Relaxed point defects in La3Zn3SbAs2O3 (C2/m)

Each is one defect in a periodic cell, named by the atoms that it adds and removes. Nearby atoms may have rearranged, and its site needn't be the most stable one. Unless it was free, the lattice is the bulk crystal's, which may come from another functional.

One interstitial As atom (As13La18O18Sb6Zn18, charge +1), loosely relaxed in r2SCAN:
73
Lattice="0 -12.4676 0 10.8067 -6.2338 0.0354 1.2373 -6.2338 10.8737" pbc="T T T"
O 8.413 -14.499 0.845
O 1.206 -10.351 0.828
O 8.389 -10.321 0.848
O 4.782 -8.264 0.824
O 1.185 -6.165 0.833
O 8.394 -6.2 0.846
O 4.747 -4.067 0.818
O 1.191 -2 0.846
O 4.765 -12.424 0.853
La 2.39 -8.268 1.434
La 5.97 -6.187 1.421
La 9.588 -16.56 1.455
La 5.978 -14.502 1.458
La 2.41 -12.417 1.459
La 9.591 -12.407 1.463
La 5.972 -10.344 1.469
La 9.574 -8.274 1.47
La 2.368 -4.069 1.451
As 7.085 -16.644 3.464
As 10.833 -14.452 3.556
As 3.6 -10.296 3.602
As 7.127 -8.318 3.61
As 3.562 -14.491 3.651
Sb 7.195 -12.422 3.748
As 10.737 -10.265 3.661
Sb 3.56 -6.141 3.715
Sb 10.804 -18.658 3.768
Zn 8.129 -18.711 4.244
Zn 4.668 -12.391 4.342
Zn 1.331 -10.129 4.341
Zn 0.993 -6.097 4.372
Zn 4.85 -16.426 4.54
Zn 1.269 -14.633 4.534
Zn 8.406 -10.254 4.472
Zn 4.817 -8.32 4.477
As 8.644 -15.076 4.591
Zn 9.78 -16.929 5.594
Zn 3.585 -10.23 6.223
Zn 7.122 -8.472 6.209
Zn 3.608 -14.553 6.282
Zn 10.72 -10.241 6.298
Zn 7.374 -12.4 6.422
Zn 3.805 -6.202 6.429
Zn 11.078 -18.839 6.581
Zn 10.747 -14.544 6.595
Zn 7.187 -16.402 6.785
Sb 8.39 -18.728 7.045
Sb 4.816 -12.387 7.093
As 1.239 -10.353 7.087
As 4.849 -8.294 7.146
Sb 1.25 -6.158 7.067
As 4.828 -16.551 7.153
As 1.303 -14.623 7.188
As 8.439 -10.306 7.186
As 8.431 -14.408 7.457
La 6.023 -10.296 9.339
La 9.646 -20.747 9.376
La 5.999 -18.652 9.371
La 2.45 -16.562 9.358
La 9.624 -16.539 9.393
La 6.025 -14.467 9.363
La 2.417 -12.406 9.361
La 9.608 -12.384 9.38
La 2.432 -8.262 9.352
O 10.842 -22.783 9.993
O 7.233 -20.698 9.964
O 3.635 -18.652 9.953
O 10.825 -18.64 9.959
O 7.206 -16.6 9.963
O 3.602 -14.487 9.967
O 10.864 -14.508 9.995
O 7.195 -12.361 9.977
O 3.577 -10.31 9.953

One interstitial As atom (As13La18O18Sb6Zn18, charge +3), relaxed in r2SCAN:
73
Lattice="0 -12.4676 0 10.8067 -6.2338 0.0354 1.2373 -6.2338 10.8737" pbc="T T T"
O 1.209 -2.086 0.819
O 8.454 -14.577 0.878
O 4.796 -12.484 0.882
O 1.211 -10.372 0.861
O 8.412 -10.4 0.85
O 4.792 -8.302 0.885
O 1.205 -6.242 0.875
O 8.387 -6.222 0.864
O 4.784 -4.185 0.885
La 9.579 -8.317 1.43
La 2.372 -4.12 1.442
La 9.604 -16.636 1.466
La 5.993 -14.578 1.493
La 2.41 -12.481 1.455
La 9.602 -12.461 1.451
La 5.999 -10.39 1.485
La 2.399 -8.331 1.452
La 6.034 -6.241 1.468
As 10.71 -10.22 3.613
As 7.229 -8.318 3.618
Sb 10.747 -18.747 3.719
As 7.18 -16.592 3.697
As 3.581 -14.56 3.655
Sb 7.213 -12.476 3.734
As 3.587 -10.385 3.664
As 10.799 -14.536 3.801
Sb 3.635 -6.143 3.799
Zn 0.896 -5.987 4.216
Zn 8.218 -18.691 4.426
Zn 4.674 -12.499 4.408
Zn 1.293 -14.611 4.525
Zn 1.248 -10.491 4.497
Zn 8.411 -10.291 4.536
Zn 5.006 -8.513 4.464
Zn 4.922 -16.359 4.659
Zn 8.397 -14.628 4.657
As 2.237 -7.987 5.223
Zn 10.717 -10.169 6.232
Zn 3.563 -14.626 6.326
Zn 7.239 -8.424 6.297
Zn 7.202 -16.573 6.351
Zn 3.617 -10.352 6.374
Zn 10.972 -18.769 6.461
Zn 7.385 -12.448 6.459
Zn 10.62 -14.77 6.572
Zn 3.933 -6.129 6.608
Sb 1.208 -6.195 6.987
Sb 8.445 -18.73 7.137
Sb 4.856 -12.496 7.131
As 4.889 -8.334 7.123
As 4.899 -16.533 7.247
As 1.266 -14.601 7.171
As 1.252 -10.429 7.152
As 8.474 -10.383 7.188
As 8.369 -14.578 7.261
La 9.657 -20.811 9.384
La 6.047 -18.705 9.408
La 2.47 -16.594 9.377
La 9.629 -16.631 9.38
La 6.044 -14.548 9.408
La 2.423 -12.472 9.37
La 9.603 -12.469 9.378
La 6.049 -10.379 9.386
La 2.451 -8.332 9.356
O 10.866 -22.9 9.975
O 7.236 -20.804 10.013
O 3.627 -18.703 9.953
O 10.845 -18.709 9.983
O 7.226 -16.629 10.014
O 3.62 -14.551 9.998
O 10.845 -14.534 9.957
O 7.256 -12.453 9.99
O 3.621 -10.372 9.963

One interstitial As atom (As13La18O18Sb6Zn18, charge -1), loosely relaxed in r2SCAN:
73
Lattice="0 -12.4676 0 10.8067 -6.2338 0.0354 1.2373 -6.2338 10.8737" pbc="T T T"
O 4.571 -12.345 0.935
O 8.404 -10.216 0.941
O 4.857 -8.321 0.919
O 1.412 -6.122 0.909
O 4.667 -4.332 0.884
O 1.146 -2.073 0.897
O 1.153 -10.457 0.957
O 8.358 -6.216 0.981
As 7.948 -13.971 1.432
La 2.268 -8.312 1.43
La 5.279 -14.6 1.491
La 2.262 -12.425 1.515
La 9.925 -12.056 1.464
La 5.962 -10.389 1.5
La 5.962 -6.272 1.515
La 2.366 -4.115 1.496
La 9.606 -16.606 1.581
La 9.55 -8.224 1.554
As 3.534 -10.357 3.635
As 10.739 -14.506 3.739
Sb 7.2 -12.652 3.654
As 7.117 -8.38 3.72
As 7.084 -16.64 3.79
As 3.391 -14.582 3.796
As 10.771 -10.287 3.766
Sb 3.545 -6.241 3.761
Sb 10.678 -18.599 3.859
Zn 4.559 -12.493 4.285
Zn 8.122 -18.742 4.533
Zn 8.439 -10.314 4.505
Zn 1.02 -6.196 4.459
Zn 4.776 -16.539 4.622
Zn 1.104 -14.534 4.595
Zn 1.246 -10.203 4.573
Zn 4.793 -8.426 4.555
Zn 8.476 -14.807 4.683
Zn 3.574 -10.269 6.291
Zn 7.159 -16.596 6.424
Zn 3.595 -14.666 6.391
Zn 10.845 -14.604 6.379
Zn 10.768 -10.251 6.409
Zn 7.134 -8.431 6.361
Zn 7.476 -12.559 6.539
Zn 3.766 -6.216 6.474
Zn 10.944 -18.619 6.572
Sb 4.901 -12.472 6.965
As 1.262 -14.519 7.141
As 8.435 -10.389 7.128
As 8.51 -14.62 7.24
As 1.29 -10.342 7.193
As 4.818 -8.327 7.169
Sb 1.23 -6.173 7.169
Sb 8.418 -18.778 7.291
As 4.831 -16.608 7.255
La 5.885 -18.657 9.425
La 9.622 -16.514 9.425
La 6.096 -14.563 9.402
La 2.447 -12.554 9.394
La 9.58 -12.432 9.444
La 5.936 -10.396 9.351
La 2.411 -8.29 9.398
La 10.077 -20.647 9.486
La 2.322 -16.438 9.465
O 3.514 -18.67 10.008
O 10.994 -18.275 9.982
O 7.214 -16.608 10.043
O 3.861 -14.561 9.976
O 10.82 -14.458 10.045
O 7.233 -12.47 9.999
O 3.6 -10.351 9.968
O 10.64 -22.926 10.083
O 6.557 -20.796 10.082
O 1.244 -14.457 10.535

One interstitial As atom (As13La18O18Sb6Zn18, charge -3), loosely relaxed in r2SCAN:
73
Lattice="0 -12.4676 0 10.8067 -6.2338 0.0354 1.2373 -6.2338 10.8737" pbc="T T T"
As 0.684 -7.911 0.056
O 0.279 -4.624 0.415
O 8.265 -14.555 0.914
O 8.415 -6.296 0.943
O 4.845 -4.145 0.898
O 1.259 -2.005 0.933
O 4.872 -12.475 0.95
O 1.095 -10.858 1
O 8.256 -10.269 0.96
O 5.036 -8.258 0.96
La 9.56 -12.359 1.44
La 2.295 -4.084 1.448
La 9.66 -16.566 1.501
La 5.995 -14.58 1.5
La 2.467 -12.568 1.539
La 6.021 -10.398 1.527
La 9.66 -8.41 1.495
La 6.079 -6.21 1.504
La 2.733 -8.854 1.633
Sb 3.544 -6.324 3.626
As 7.183 -16.618 3.688
As 3.554 -14.668 3.709
As 10.789 -14.561 3.691
As 7.173 -8.357 3.72
Sb 10.778 -18.736 3.804
Sb 7.204 -12.485 3.844
As 10.756 -10.371 3.796
As 3.616 -10.556 3.887
Zn 1.035 -6.239 4.38
Zn 8.225 -18.724 4.45
Zn 4.844 -16.631 4.509
Zn 8.472 -14.68 4.532
Zn 1.204 -10.306 4.499
Zn 1.24 -14.653 4.634
Zn 4.68 -12.662 4.554
Zn 8.442 -10.286 4.639
Zn 4.853 -8.472 4.569
Zn 7.192 -16.489 6.317
Zn 10.708 -14.531 6.269
Zn 3.563 -14.684 6.364
Zn 10.789 -10.238 6.41
Zn 7.188 -8.403 6.352
Zn 3.771 -6.252 6.409
Zn 10.937 -18.707 6.495
Zn 3.55 -10.293 6.462
Zn 7.309 -12.405 6.594
As 4.857 -16.626 7.111
As 1.146 -10.254 7.095
Sb 1.242 -6.2 7.122
Sb 8.394 -18.683 7.158
As 1.283 -14.535 7.234
As 8.413 -14.515 7.217
As 4.861 -8.319 7.169
Sb 4.752 -12.517 7.312
As 8.463 -10.335 7.267
La 2.12 -11.936 9.285
La 9.607 -16.504 9.4
La 6.101 -10.329 9.419
La 2.441 -8.297 9.405
La 9.738 -20.757 9.455
La 5.994 -18.606 9.471
La 2.53 -16.689 9.501
La 6.096 -14.675 9.463
La 9.633 -12.445 9.452
O 10.402 -18.56 9.911
O 3.8 -10.231 9.95
O 10.76 -22.948 10.04
O 7.162 -20.733 10.013
O 3.678 -18.889 9.967
O 7.339 -16.621 9.996
O 10.869 -14.475 10.023
O 7.278 -12.444 10.018
O 4.58 -16.138 10.495

One interstitial As atom (As13La18O18Sb6Zn18, charge +2, atomic moments summing to 0.6 μB), loosely relaxed in r2SCAN:
73
Lattice="0 -12.4676 0 10.8067 -6.2338 0.0354 1.2373 -6.2338 10.8737" pbc="T T T"
O 8.406 -14.488 0.846
O 1.211 -10.351 0.83
O 4.797 -8.286 0.821
O 1.188 -6.169 0.829
O 4.747 -4.07 0.812
O 1.187 -2.001 0.849
O 4.776 -12.431 0.856
O 8.384 -10.333 0.856
O 8.392 -6.197 0.851
La 9.591 -16.555 1.441
La 5.965 -14.52 1.437
La 9.615 -12.407 1.449
La 5.972 -10.353 1.437
La 2.4 -8.276 1.421
La 5.969 -6.196 1.403
La 2.368 -4.078 1.445
La 2.407 -12.422 1.454
La 9.576 -8.273 1.468
As 7.069 -16.67 3.464
As 10.871 -14.447 3.541
As 3.545 -14.519 3.638
As 3.645 -10.337 3.609
As 7.13 -8.387 3.619
As 10.755 -10.269 3.655
Sb 3.585 -6.172 3.71
Sb 10.786 -18.634 3.766
Sb 7.23 -12.489 3.806
Zn 8.122 -18.755 4.25
Zn 1.365 -10.14 4.345
Zn 4.652 -12.466 4.369
Zn 1.029 -6.094 4.384
Zn 4.838 -16.446 4.546
As 8.624 -15.026 4.498
Zn 1.261 -14.625 4.546
Zn 8.464 -10.272 4.538
Zn 4.827 -8.351 4.497
Zn 9.776 -16.895 5.594
Zn 3.578 -10.212 6.234
Zn 7.112 -8.433 6.218
Zn 3.6 -14.569 6.273
Zn 10.731 -10.238 6.303
Zn 3.802 -6.2 6.428
Zn 7.34 -12.346 6.509
Zn 11.078 -18.838 6.57
Zn 10.718 -14.507 6.615
Zn 7.176 -16.354 6.744
Sb 8.396 -18.681 7.041
Sb 4.781 -12.384 7.097
As 1.206 -10.333 7.064
Sb 1.248 -6.151 7.073
As 4.83 -16.55 7.153
As 1.301 -14.616 7.186
As 8.447 -10.264 7.195
As 4.843 -8.282 7.154
As 8.413 -14.377 7.458
La 6.012 -10.295 9.333
La 9.645 -20.733 9.375
La 5.995 -18.653 9.365
La 2.452 -16.56 9.359
La 9.621 -16.531 9.396
La 6.018 -14.465 9.357
La 2.416 -12.405 9.361
La 9.608 -12.376 9.387
La 2.428 -8.256 9.356
O 3.57 -10.308 9.947
O 10.839 -22.771 9.99
O 7.23 -20.701 9.954
O 3.636 -18.652 9.954
O 10.828 -18.628 9.956
O 7.206 -16.599 9.956
O 3.605 -14.484 9.962
O 10.855 -14.508 9.994
O 7.189 -12.358 9.971

One interstitial Sb atom (As12La18O18Sb7Zn18, charge +1), relaxed in r2SCAN:
73
Lattice="0 -12.4676 0 10.8067 -6.2338 0.0354 1.2373 -6.2338 10.8737" pbc="T T T"
O 8.45 -14.509 0.849
O 4.839 -12.42 0.831
O 1.252 -10.358 0.813
O 4.842 -8.295 0.833
O 1.226 -6.202 0.848
O 4.833 -4.094 0.815
O 1.243 -2.032 0.821
O 8.44 -10.34 0.865
O 8.444 -6.19 0.862
La 9.663 -16.58 1.44
La 6.007 -14.498 1.41
La 2.462 -12.438 1.401
La 6.029 -10.346 1.45
La 2.421 -8.309 1.431
La 6.003 -6.199 1.41
La 2.411 -4.094 1.432
La 9.656 -12.436 1.482
La 9.632 -8.279 1.477
As 3.57 -14.504 3.608
As 3.563 -10.384 3.619
Sb 10.964 -18.648 3.708
As 10.812 -14.528 3.674
Sb 7.219 -12.429 3.729
As 10.777 -10.302 3.664
As 7.231 -8.43 3.713
Sb 3.405 -6.206 3.69
Sb 7.277 -16.417 3.77
Zn 4.661 -12.45 4.374
Zn 0.88 -6.166 4.442
As 5.987 -6.191 4.378
Zn 8.573 -18.863 4.465
Zn 1.297 -14.634 4.51
Zn 4.687 -16.372 4.634
Zn 8.519 -10.35 4.613
Zn 1.29 -10.206 4.557
Zn 4.794 -8.559 4.58
Zn 8.617 -14.372 4.753
Zn 3.597 -14.564 6.345
Zn 3.605 -10.283 6.348
Zn 10.85 -10.233 6.336
Zn 10.874 -14.613 6.385
Zn 7.243 -8.398 6.421
Zn 11.058 -18.646 6.465
Zn 7.442 -12.399 6.484
Zn 3.886 -6.191 6.477
Zn 7.255 -16.397 6.556
Sb 8.511 -18.645 7.133
Sb 4.894 -12.428 7.085
Sb 1.305 -6.185 7.094
As 4.884 -16.519 7.228
As 1.293 -14.514 7.155
As 1.306 -10.336 7.18
As 8.547 -10.334 7.216
As 4.896 -8.329 7.183
As 8.568 -14.462 7.291
La 6.069 -18.643 9.329
La 2.49 -16.552 9.322
La 6.082 -10.331 9.335
La 2.478 -8.283 9.337
La 9.701 -20.737 9.373
La 9.704 -16.558 9.39
La 6.082 -14.501 9.351
La 2.464 -12.42 9.358
La 9.678 -12.406 9.383
O 7.268 -20.722 9.947
O 3.692 -18.662 9.926
O 7.263 -12.414 9.907
O 10.896 -22.796 9.982
O 10.895 -18.651 9.995
O 7.28 -16.577 9.968
O 3.66 -14.491 9.966
O 10.893 -14.508 10.005
O 3.654 -10.35 9.959

One interstitial Sb atom (As12La18O18Sb7Zn18, charge +3), relaxed in r2SCAN:
73
Lattice="0 -12.4676 0 10.8067 -6.2338 0.0354 1.2373 -6.2338 10.8737" pbc="T T T"
O 8.37 -10.382 0.849
O 1.195 -6.234 0.832
O 8.372 -14.553 0.853
O 4.733 -12.466 0.942
O 1.173 -10.389 0.872
O 4.766 -8.323 0.877
O 8.37 -6.234 0.888
O 4.761 -4.137 0.879
O 1.174 -2.076 0.876
La 9.601 -12.469 1.409
La 9.544 -16.595 1.481
La 5.978 -14.569 1.497
La 2.338 -12.463 1.469
La 5.979 -10.363 1.496
La 2.365 -8.314 1.459
La 9.54 -8.339 1.475
La 5.977 -6.233 1.482
La 2.361 -4.156 1.456
As 10.685 -14.483 3.618
As 10.673 -10.448 3.613
As 7.11 -16.588 3.681
Sb 7.322 -12.456 3.694
As 7.121 -8.32 3.672
Sb 3.557 -6.213 3.737
Sb 10.654 -18.691 3.816
As 3.559 -14.582 3.752
As 3.553 -10.313 3.753
Zn 4.864 -12.441 4.159
Zn 1.113 -14.799 4.266
Zn 1.115 -10.121 4.351
Zn 1.027 -6.232 4.385
Zn 8.068 -18.691 4.48
Zn 4.837 -16.578 4.624
Zn 8.415 -14.697 4.561
Zn 8.406 -10.222 4.563
Zn 4.843 -8.33 4.611
Sb 2.38 -12.493 5.43
Zn 10.739 -10.352 6.248
Zn 7.158 -16.458 6.32
Zn 10.734 -14.591 6.267
Zn 7.16 -8.479 6.315
Zn 7.503 -12.474 6.392
Zn 3.649 -14.818 6.53
Zn 3.655 -10.122 6.493
Zn 3.737 -6.237 6.459
Zn 10.702 -18.704 6.722
As 1.204 -14.609 7.097
Sb 4.921 -12.474 7.058
As 1.211 -10.35 7.095
Sb 1.207 -6.243 7.103
Sb 8.245 -18.708 7.177
As 8.46 -14.57 7.203
As 8.455 -10.376 7.198
As 4.892 -16.689 7.265
As 4.896 -8.258 7.261
La 9.595 -20.797 9.382
La 2.403 -16.614 9.384
La 9.597 -16.593 9.377
La 6.032 -14.566 9.398
La 2.429 -12.463 9.37
La 9.597 -12.459 9.395
La 6.029 -10.356 9.399
La 2.405 -8.309 9.384
La 5.974 -18.694 9.468
O 10.842 -18.696 9.935
O 10.808 -22.836 10.002
O 7.203 -20.781 10.026
O 3.572 -18.695 10.008
O 7.203 -16.61 10.025
O 10.809 -14.555 9.999
O 3.596 -14.538 9.968
O 7.203 -12.46 9.99
O 3.594 -10.386 9.97

One interstitial Sb atom (As12La18O18Sb7Zn18, charge -1), loosely relaxed in r2SCAN:
73
Lattice="0 -12.4676 0 10.8067 -6.2338 0.0354 1.2373 -6.2338 10.8737" pbc="T T T"
Sb 5.52 -13.226 0.069
O 4.258 -11.368 0.278
O 1.172 -10.4 0.869
O 8.521 -10.38 0.947
O 4.728 -8.22 0.937
O 1.218 -6.244 0.918
O 1.179 -2.089 0.869
O 8.387 -6.264 0.956
O 8.71 -14.642 1.093
O 4.737 -4.387 1.066
La 2.452 -12.479 1.341
La 6.041 -10.281 1.419
La 2.384 -8.381 1.471
La 9.623 -8.353 1.538
La 2.383 -4.156 1.516
La 9.703 -16.702 1.582
La 9.635 -12.494 1.553
La 6.011 -6.354 1.561
La 6.325 -15.16 1.972
As 3.643 -14.616 3.604
As 10.817 -14.646 3.739
Sb 7.204 -12.556 3.745
As 3.597 -10.435 3.671
As 10.778 -10.426 3.737
As 7.214 -8.435 3.733
Sb 3.575 -6.32 3.728
Sb 10.938 -18.792 3.81
As 7.349 -16.905 3.987
Zn 4.676 -12.519 4.368
Zn 1.017 -6.298 4.415
Zn 4.872 -16.623 4.505
Zn 1.327 -14.772 4.516
Zn 4.87 -8.48 4.495
Zn 8.446 -18.975 4.61
Zn 8.506 -14.712 4.634
Zn 8.454 -10.384 4.623
Zn 1.302 -10.335 4.567
Zn 3.449 -14.31 6.198
Zn 3.527 -10.206 6.298
Zn 3.539 -6.071 6.31
Zn 10.764 -14.64 6.351
Zn 10.689 -10.173 6.387
Zn 7.076 -8.374 6.414
Zn 10.865 -18.622 6.543
Zn 7.142 -16.43 6.503
Zn 7.38 -12.387 6.462
As 4.65 -16.258 6.982
Sb 4.833 -12.297 7.14
As 4.725 -8.205 7.144
Sb 1.084 -6.162 7.126
As 1.179 -14.465 7.178
As 8.453 -14.476 7.208
As 1.219 -10.339 7.206
Sb 8.315 -18.683 7.305
As 8.389 -10.28 7.253
La 5.422 -18.289 8.759
La 9.671 -16.564 9.445
La 2.3 -16.521 9.366
La 6.032 -14.435 9.41
La 2.415 -12.435 9.421
La 2.375 -8.335 9.374
La 9.57 -12.441 9.476
La 9.691 -20.778 9.558
La 6.044 -10.327 9.558
O 3.311 -18.681 9.823
O 10.843 -22.892 10.049
O 3.565 -14.522 9.99
O 10.831 -14.502 10.037
O 7.211 -12.444 10.034
O 3.618 -10.385 10.034
O 10.895 -18.717 10.06
O 7.56 -15.993 10.052
O 7.748 -21.568 10.495

One interstitial Sb atom (As12La18O18Sb7Zn18, charge -3), loosely relaxed in r2SCAN:
73
Lattice="0 -12.4676 0 10.8067 -6.2338 0.0354 1.2373 -6.2338 10.8737" pbc="T T T"
O 7.381 -16.276 0.349
O 4.774 -12.44 0.918
O 1.249 -10.495 0.901
O 4.859 -8.301 0.926
O 1.932 -6.136 0.878
O 4.677 -4.141 0.941
O 1.184 -1.934 0.917
O 8.221 -10.229 1.015
O 8.359 -6.454 0.97
La 9.474 -16.768 1.412
La 5.966 -14.685 1.444
La 6.025 -6.139 1.444
La 2.414 -12.432 1.497
La 5.933 -10.344 1.528
La 2.359 -8.316 1.465
La 9.632 -8.3 1.518
La 2.402 -4.022 1.515
La 9.836 -11.82 1.808
As 3.648 -14.495 3.692
As 10.765 -14.497 3.694
Sb 7.25 -12.502 3.659
As 3.567 -10.308 3.71
As 7.174 -8.287 3.749
Sb 10.805 -18.641 3.821
As 7.185 -16.608 3.778
Sb 3.642 -6.182 3.773
As 10.909 -10.179 3.914
Zn 4.699 -12.389 4.371
Zn 1.11 -6.21 4.446
Zn 8.269 -18.699 4.522
Zn 8.458 -10.268 4.488
Zn 1.237 -10.215 4.527
Zn 4.857 -16.478 4.602
Zn 8.488 -14.68 4.554
Zn 4.852 -8.375 4.595
Zn 1.383 -14.477 4.696
Zn 10.806 -14.674 6.299
Zn 3.595 -10.301 6.336
Zn 7.187 -8.485 6.333
Zn 7.21 -16.66 6.393
Zn 3.601 -14.71 6.392
Zn 7.365 -12.738 6.393
Zn 10.846 -10.292 6.488
Zn 3.815 -6.288 6.471
Zn 11.019 -18.734 6.583
As 8.401 -10.619 7.004
Sb 4.852 -12.518 7.107
Sb 1.259 -6.288 7.124
As 4.876 -16.661 7.221
As 8.505 -14.732 7.235
As 1.282 -10.394 7.194
As 4.884 -8.381 7.217
Sb 8.504 -18.828 7.289
As 1.307 -14.56 7.257
La 9.196 -21.389 9.242
La 5.978 -18.659 9.427
La 2.392 -16.578 9.429
La 6.05 -14.608 9.422
La 9.56 -12.588 9.394
La 6.012 -10.403 9.419
La 2.393 -8.354 9.44
La 9.802 -16.592 9.543
La 2.561 -12.266 9.52
O 10.942 -23.356 9.936
O 6.986 -20.723 9.965
O 3.642 -18.724 9.982
O 7.227 -16.623 10.04
O 3.792 -14.664 10
O 10.768 -14.484 9.992
O 7.148 -12.504 9.977
O 3.794 -10.182 9.953
O 11.886 -16.938 10.777
Sb 11.243 -20.265 10.888

One interstitial Sb atom (As12La18O18Sb7Zn18, charge +2, atomic moments summing to 0.5 μB), loosely relaxed in r2SCAN:
73
Lattice="0 -12.4676 0 10.8067 -6.2338 0.0354 1.2373 -6.2338 10.8737" pbc="T T T"
O 8.442 -14.515 0.849
O 4.845 -12.417 0.82
O 1.254 -10.348 0.804
O 4.847 -8.277 0.844
O 4.841 -4.111 0.827
O 1.242 -2.041 0.81
O 8.437 -10.335 0.862
O 1.236 -6.198 0.854
O 8.434 -6.191 0.877
La 9.671 -16.572 1.437
La 6.004 -14.491 1.405
La 2.464 -12.435 1.379
La 6.027 -10.346 1.439
La 2.422 -8.307 1.429
La 6.026 -6.2 1.406
La 2.418 -4.088 1.429
La 9.653 -12.434 1.477
La 9.642 -8.284 1.469
As 3.56 -14.479 3.593
As 3.558 -10.393 3.6
Sb 10.985 -18.644 3.689
As 10.827 -14.526 3.666
Sb 7.221 -12.429 3.727
As 10.791 -10.304 3.663
As 7.215 -8.401 3.713
Sb 3.485 -6.2 3.723
Sb 7.265 -16.448 3.766
Zn 8.602 -18.858 4.409
Zn 4.669 -12.443 4.38
Zn 0.882 -6.173 4.446
Zn 1.298 -14.629 4.517
Zn 4.68 -16.323 4.609
Zn 8.524 -10.345 4.623
Zn 1.297 -10.202 4.558
Zn 4.797 -8.596 4.556
As 6.005 -6.191 4.601
Zn 8.631 -14.377 4.746
Zn 3.589 -14.543 6.338
Zn 3.593 -10.298 6.337
Zn 10.851 -10.215 6.332
Zn 11.061 -18.647 6.445
Zn 10.869 -14.626 6.377
Zn 7.437 -12.408 6.481
Zn 7.246 -8.441 6.452
Zn 3.811 -6.199 6.548
Zn 7.251 -16.385 6.577
Sb 8.507 -18.657 7.093
Sb 4.896 -12.428 7.09
Sb 1.264 -6.187 7.092
As 4.866 -16.518 7.199
As 1.291 -14.507 7.156
As 8.553 -10.352 7.22
As 1.298 -10.341 7.177
As 4.884 -8.337 7.152
As 8.567 -14.464 7.285
La 6.071 -18.643 9.323
La 2.485 -16.546 9.317
La 6.076 -10.333 9.34
La 2.476 -8.288 9.328
La 9.699 -20.738 9.37
La 9.701 -16.56 9.383
La 6.076 -14.498 9.354
La 2.465 -12.42 9.359
La 9.675 -12.41 9.394
O 7.258 -20.724 9.941
O 3.695 -18.662 9.907
O 7.267 -12.414 9.944
O 10.89 -22.797 9.982
O 10.889 -18.65 9.992
O 7.271 -16.574 9.957
O 3.667 -14.492 9.964
O 10.888 -14.508 10.002
O 3.662 -10.345 9.957

One interstitial La atom (As12La19O18Sb6Zn18, charge +3), relaxed in r2SCAN:
73
Lattice="0 -12.4676 0 10.8067 -6.2338 0.0354 1.2373 -6.2338 10.8737" pbc="T T T"
O 4.803 -4.153 0.849
O 8.407 -14.543 0.913
O 4.794 -12.472 0.883
O 1.2 -10.38 0.879
O 8.406 -10.395 0.914
O 4.802 -8.321 0.853
O 8.44 -6.237 0.882
O 1.203 -2.087 0.878
O 1.153 -6.233 0.954
La 6.036 -6.24 1.4
La 9.613 -16.617 1.499
La 5.966 -14.573 1.475
La 2.409 -12.468 1.486
La 9.567 -12.47 1.485
La 5.964 -10.37 1.479
La 2.409 -8.34 1.502
La 9.613 -8.321 1.497
La 2.412 -4.128 1.497
As 7.098 -16.696 3.611
As 7.107 -8.236 3.611
As 3.547 -14.56 3.671
As 3.538 -10.35 3.678
Sb 3.805 -6.219 3.693
Sb 10.785 -18.693 3.778
As 10.804 -14.592 3.769
Sb 7.04 -12.463 3.832
As 10.809 -10.326 3.773
Zn 1.37 -6.23 4.128
Zn 8.324 -14.845 4.334
Zn 8.327 -10.093 4.327
Zn 8.256 -18.702 4.431
Zn 4.478 -12.457 4.466
Zn 4.853 -16.445 4.577
Zn 1.266 -14.579 4.582
Zn 1.259 -10.343 4.589
Zn 4.854 -8.47 4.572
La 9.62 -12.469 5.459
Zn 7.171 -16.588 6.301
Zn 3.582 -14.719 6.301
Zn 3.58 -10.225 6.308
Zn 7.175 -8.356 6.297
Zn 3.957 -6.242 6.412
Zn 10.987 -18.701 6.489
Zn 10.909 -14.841 6.597
Zn 10.911 -10.085 6.57
Zn 7.066 -12.469 6.76
Sb 1.391 -6.235 7.049
Sb 8.458 -18.709 7.142
As 8.431 -14.609 7.146
As 8.436 -10.341 7.145
As 4.887 -16.605 7.208
Sb 4.63 -12.478 7.186
As 4.895 -8.346 7.205
As 1.335 -14.476 7.269
As 1.328 -10.464 7.272
La 9.63 -20.783 9.419
La 6.025 -18.698 9.394
La 2.47 -16.593 9.406
La 9.63 -16.614 9.421
La 6.025 -14.572 9.385
La 9.677 -12.463 9.435
La 6.027 -10.36 9.38
La 2.472 -8.331 9.404
La 2.401 -12.461 9.482
O 7.284 -12.467 9.929
O 10.836 -22.858 10.005
O 7.235 -20.787 10.002
O 3.641 -18.695 9.997
O 10.804 -18.697 10.036
O 7.232 -16.614 10.004
O 3.634 -14.547 10.033
O 10.837 -14.539 10.004
O 3.635 -10.379 10.029
